Relaxed structures: BiOBr on ZrS2

In the stack, the two sheets are strained by up to about 3% to share a cell.

The stack (Bi24Br24O24S30Zr15), relaxed in r2SCAN+rVV10:
117
Lattice="11.0305 0 0 -5.5153 16.2363 0 0 0 25.9356" pbc="T T F"
S 1.839 1.088 7.019
S 5.51 1.091 7.015
S 9.196 1.092 7.014
S 0.002 4.336 7.017
S 3.675 4.335 7.017
S 7.353 4.341 7.014
S -1.838 7.586 7.017
S 1.838 7.58 7.013
S 5.515 7.585 7.017
S -3.677 10.833 7.02
S -0.004 10.83 7.014
S 3.68 10.829 7.013
S -1.842 14.079 7.019
S 1.837 14.078 7.01
S 5.52 14.079 7.018
Zr 0 0.002 8.443
Zr 3.677 0 8.446
Zr 7.354 -0.001 8.433
Zr 1.839 3.247 8.446
Zr 5.515 3.247 8.44
Zr 9.193 3.249 8.438
Zr 0.001 6.494 8.442
Zr 3.678 6.493 8.442
Zr 7.354 6.494 8.441
Zr -1.837 9.74 8.444
Zr 1.839 9.738 8.436
Zr 5.515 9.742 8.444
Zr -3.677 12.989 8.448
Zr 0.001 12.986 8.438
Zr 3.677 12.988 8.436
S 7.355 2.163 9.849
S 1.841 11.894 9.846
S -0.004 2.156 9.874
S 3.68 2.155 9.877
S 1.839 5.397 9.872
S 5.518 5.406 9.867
S 9.19 5.409 9.864
S 0.006 8.647 9.866
S 3.672 8.646 9.862
S 7.354 8.656 9.874
S -1.834 11.9 9.877
S 5.51 11.899 9.873
S -3.677 15.147 9.883
S 0.009 15.146 9.858
S 3.67 15.147 9.852
Br 1.691 1.522 13.213
Br 7.202 1.512 13.236
Br -1.064 4.223 13.217
Br 4.441 4.227 13.214
Br 1.688 6.946 13.214
Br 7.204 6.93 13.213
Br -1.075 9.647 13.218
Br 4.452 9.651 13.222
Br -3.824 12.349 13.216
Br 1.686 12.358 13.241
Br -1.08 15.053 13.227
Br 4.458 15.052 13.234
Bi 4.444 1.523 14.82
Bi 9.964 1.524 14.821
Bi 1.689 4.228 14.818
Bi 7.204 4.231 14.821
Bi -1.069 6.936 14.82
Bi 4.447 6.935 14.82
Bi 1.688 9.64 14.822
Bi 7.204 9.642 14.818
Bi -1.072 12.347 14.82
Bi 4.449 12.347 14.822
Bi -3.826 15.053 14.818
Bi 1.688 15.054 14.824
O 0.31 0.172 16.087
O 3.067 0.171 16.087
O 5.824 0.17 16.088
O 8.583 0.17 16.088
O 0.311 2.877 16.086
O 3.066 2.877 16.086
O 5.824 2.877 16.086
O 8.583 2.877 16.086
O 0.31 5.583 16.085
O 3.068 5.583 16.085
O 5.825 5.582 16.085
O 8.583 5.582 16.085
O -2.447 8.288 16.085
O 0.31 8.289 16.085
O 3.067 8.289 16.085
O 5.825 8.288 16.085
O -2.449 10.994 16.086
O 0.309 10.994 16.087
O 3.068 10.994 16.087
O 5.826 10.994 16.086
O -2.448 13.7 16.087
O 0.309 13.701 16.088
O 3.068 13.701 16.088
O 5.826 13.7 16.088
Bi 1.689 1.521 17.353
Bi 7.204 1.523 17.352
Bi -1.069 4.229 17.352
Bi 4.447 4.228 17.353
Bi 1.689 6.934 17.353
Bi 7.204 6.937 17.353
Bi -1.069 9.643 17.353
Bi 4.447 9.642 17.352
Bi -3.826 12.349 17.353
Bi 1.689 12.348 17.352
Bi -1.069 15.053 17.353
Bi 4.447 15.053 17.352
Br 4.446 1.524 18.957
Br 9.961 1.524 18.957
Br 1.689 4.23 18.957
Br 7.204 4.229 18.957
Br -1.069 6.935 18.957
Br 4.446 6.935 18.957
Br 1.689 9.641 18.957
Br 7.204 9.64 18.957
Br -1.069 12.347 18.957
Br 4.446 12.347 18.957
Br -3.827 15.053 18.958
Br 1.689 15.053 18.957
